Relaxed surfaces of BiCu3S4 (Pmn21)

Miller indices refer to the conventional cell with roughly a = 7.7 Å, b = 6.6 Å, c = 6.5 Å. A slab's termination, or an adsorbate's site, needn't be the most stable one. Unless it was free, the lattice is the bulk crystal's, which may come from another functional.

A (010) slab (4 Bi, 12 Cu and 16 S atoms), relaxed in r2SCAN:
32
Lattice="6.4379 0 0 0 7.6437 0 0 0 25.5127" pbc="T T F"
Bi 3.34 3.822 6.996
S 0.818 3.822 7.349
S 0.919 0 7.542
Cu 3.033 0 8.067
Cu 0.118 1.9 8.37
Cu 0.118 5.744 8.37
S 4.207 1.861 8.473
S 4.207 5.783 8.473
S 0.965 2.136 10.472
S 0.965 5.507 10.472
Cu 3.224 1.935 10.56
Cu 3.224 5.709 10.56
S 4.152 3.822 11.463
Bi 6.383 0 11.629
Cu 6.428 3.822 11.629
S 3.657 0 11.684
S 0.438 3.822 13.829
Cu 3.209 0 13.884
Bi 3.164 3.822 13.884
S 0.933 0 14.049
S 4.183 1.686 15.041
Cu 0.005 1.887 14.952
Cu 0.005 5.757 14.952
S 4.183 5.958 15.041
S 0.988 1.961 17.039
S 0.988 5.683 17.039
Cu 3.337 1.922 17.143
Cu 3.337 5.722 17.143
Cu 6.252 3.822 17.446
S 4.138 3.822 17.97
S 4.037 0 18.163
Bi 0.121 0 18.516

A (110) slab (6 Bi, 18 Cu and 24 S atoms), relaxed in r2SCAN:
48
Lattice="6.4379 0 0 0 10.0696 0 0 0 28.9739" pbc="T T F"
S 4.061 2.23 7.35
S 0.996 0.057 7.742
Cu 6.123 1.79 7.925
Cu 3.088 0.544 8.363
S 4.285 6.152 8.417
S 0.559 3.53 9.009
Bi 3.253 3.88 9.163
Cu 6.236 5.568 9.194
Bi 0.046 9.306 9.993
S 3.771 9.343 10.001
Cu 3.355 7.11 10.263
S 1.085 6.907 10.369
Cu 0.076 2.875 11.144
S 4.276 2.806 11.425
Cu 3.288 0.781 11.606
S 1.033 0.903 11.809
S 4.217 6.267 12.22
Cu 0.052 6.366 12.338
S 1.028 4.333 12.647
Cu 3.29 4.279 12.854
S 4.287 0.278 13.592
Cu 0.09 10.024 13.651
S 0.505 7.818 13.994
Bi 3.237 7.932 14.03
Bi 0.018 3.504 14.944
S 3.724 3.618 14.98
Cu 3.309 1.411 15.322
S 1.068 1.088 15.382
Cu 0.071 7.157 16.119
S 4.247 7.103 16.327
Cu 3.271 5.07 16.636
S 0.998 5.169 16.753
S 4.252 0.464 17.165
Cu 0.069 0.585 17.368
S 1.057 8.63 17.548
Cu 3.295 8.561 17.83
S 4.304 4.529 18.605
Cu 0.136 4.326 18.711
S 0.552 2.093 18.973
Bi 3.265 2.13 18.98
Cu 3.017 5.868 19.78
Bi 0.034 7.556 19.811
S 3.778 7.906 19.965
Cu 6.307 0.822 20.611
S 1.066 5.283 20.557
Cu 2.904 9.646 21.049
S 4.215 1.31 21.232
S 0.842 9.206 21.624

A (120) slab (8 Bi, 24 Cu and 32 S atoms), relaxed in r2SCAN with the first 24 atoms held:
64
Lattice="6.4379 0 0 0 16.6335 0 0 0 26.2346" pbc="T T F"
S 0.487 3.918 10.969
Bi 3.215 3.943 11.026
Cu 0.044 6.122 11.278
S 4.226 6.369 11.311
S 1.007 10.645 11.585
Cu 3.263 10.498 11.787
S 4.199 12.583 11.78
Cu 0.015 12.66 11.96
Cu 3.234 0.461 12.605
S 0.98 0.538 12.785
Cu 0.044 2.623 12.779
S 4.226 2.476 12.98
S 1.007 6.752 13.255
Cu 3.263 6.999 13.287
Bi 6.434 9.178 13.539
S 3.706 9.203 13.596
S 0.487 13.526 13.981
Bi 3.215 13.551 14.039
Cu 0.044 15.73 14.291
S 4.226 15.977 14.323
S 1.007 3.62 14.598
Cu 3.263 3.473 14.799
S 4.199 5.558 14.793
Cu 0.015 5.635 14.973
S 0.955 4.363 7.337
Bi 0.198 6.783 7.38
S 4.076 6.62 7.604
Cu 3.085 4.654 7.808
Bi 3.447 10.756 7.754
S 0.883 10.819 7.976
S 4.196 13.129 8.244
S 0.902 1.011 8.581
S 4.165 2.924 8.726
Cu 6.295 12.624 8.743
Cu 0.005 3.054 8.951
Cu 2.993 1.109 9.231
Cu 3.309 7.489 9.565
S 1.008 7.498 9.745
Cu 0.102 9.618 9.751
S 4.241 9.559 9.929
S 1.006 13.796 10.219
Cu 3.272 13.919 10.167
Bi 6.422 16.215 10.515
S 3.709 16.149 10.567
Cu 3.289 10.003 15.664
S 1.029 10.161 15.83
S 4.36 12.002 15.932
Cu 0.176 12.306 15.927
S 1.035 16.256 16.3
Cu 3.295 16.502 16.368
Bi 6.407 2.061 16.502
S 3.692 2.126 16.577
Cu 6.221 8.645 16.828
S 0.471 6.565 17.01
Bi 3.198 6.601 17.047
Cu 3.482 13.537 17.288
Cu 6.341 14.686 17.417
S 4.156 8.95 17.474
S 1.351 13.1 17.645
S 4.371 15.395 17.982
Cu 2.973 3.461 18.155
Cu 6.205 4.9 18.25
S 0.87 3.062 18.705
S 4.126 5.137 18.966
